Relaxed point defects in SrSiO3 (C2/c)

Each is one defect in a periodic cell, named by the atoms that it adds and removes. Nearby atoms may have rearranged, and its site needn't be the most stable one. Unless it was free, the lattice is the bulk crystal's, which may come from another functional.

One interstitial Mn atom (MnO54Si18Sr18, net moment 5 μB), relaxed in r2SCAN with the lattice free:
91
Lattice="4.0088 0.0015 -10.1225 -16.3876 -0.0226 10.1128 1.8464 10.7856 -20.2441" pbc="T T T"
O 4.998 7.824 -24.261
Si 4.379 7.471 -22.839
O 2.821 8.093 -22.807
O -2.038 9.39 -22.841
O 0.675 7.823 -21.323
Sr -1.31 8.951 -20.271
Sr 2.88 8.964 -20.331
O 2.947 6.505 -19.209
O -3.255 10.082 -19.215
O -7.704 10.191 -19.079
O 0.817 10.299 -19.108
Si 2.341 6.84 -17.769
O -0.541 8.492 -17.79
O -5.473 9.891 -17.837
Si -3.906 10.449 -17.798
O 0.798 6.196 -17.737
Si -0.75 6.836 -17.715
O 2.095 8.49 -17.733
Si 0.775 9.514 -17.71
Si -7.071 10.541 -17.579
O -3.245 10.034 -16.401
O -1.357 6.507 -16.279
O -11.694 10.182 -16.285
O -7.288 10.001 -16.065
Sr 0.905 5.308 -15.202
Sr -5.269 8.86 -15.248
Sr -9.437 8.984 -15.24
Sr -1.321 9.023 -15.205
O -1.19 4.055 -14.077
O -7.405 7.585 -14.065
O 2.781 4.254 -14.001
O -3.399 7.806 -14.027
Si -1.17 4.782 -12.664
O 0.147 5.811 -12.673
Si -7.373 8.373 -12.688
O -8.695 9.392 -12.68
O 3.663 2.213 -12.624
O -2.503 5.791 -12.631
Si -2.731 7.446 -12.63
O -1.143 4.033 -11.26
O -5.173 4.214 -11.314
O -7.348 7.662 -11.259
O -11.373 7.838 -11.314
Sr -7.318 5.488 -10.199
Sr 2.834 1.713 -10.148
Sr -1.106 1.826 -10.146
Sr -3.267 5.291 -10.132
Sr 0.895 5.378 -10.139
Sr -9.481 8.919 -10.121
O 0.778 2.905 -8.967
O -3.184 3.098 -9.027
O -5.412 6.432 -8.991
O -9.436 6.704 -9.046
O -8.068 4.898 -7.788
Si -9.382 5.931 -7.655
O -1.845 1.339 -7.635
Si -3.15 2.379 -7.599
Si -7.856 3.263 -7.588
O -10.723 4.933 -7.615
O -13.364 6.445 -6.269
O -3.088 3.141 -6.204
O -9.304 6.629 -6.228
O -7.226 3.056 -6.14
Sr -1.113 1.773 -5.082
Sr -5.296 1.859 -5.067
Sr -11.469 5.42 -5.072
Sr -7.301 5.377 -5.057
O -3.006 0.662 -3.985
O -9.258 4.218 -4.017
O 0.937 0.441 -3.928
O -7.428 0.653 -3.91
Si -3.655 0.26 -2.594
O -5.199 0.905 -2.572
O -10.08 2.187 -2.565
Si -9.857 3.846 -2.593
Si -6.738 0.262 -2.53
Si -11.406 1.163 -2.53
Si -12.941 3.846 -2.496
O -11.398 4.489 -2.531
O -3.024 0.609 -1.166
O -11.381 0.431 -1.115
O -7.328 0.62 -1.09
O -13.532 4.198 -1.053
Sr -9.161 1.84 -0.092
O -11.175 2.662 1.203
Mn -11.185 0.582 2.064
O -13.417 2.648 2.529
O -8.495 1.4 2.588
Si -14.965 3.277 2.55
O -15.57 2.921 3.979
Sr -13.338 1.642 5.02
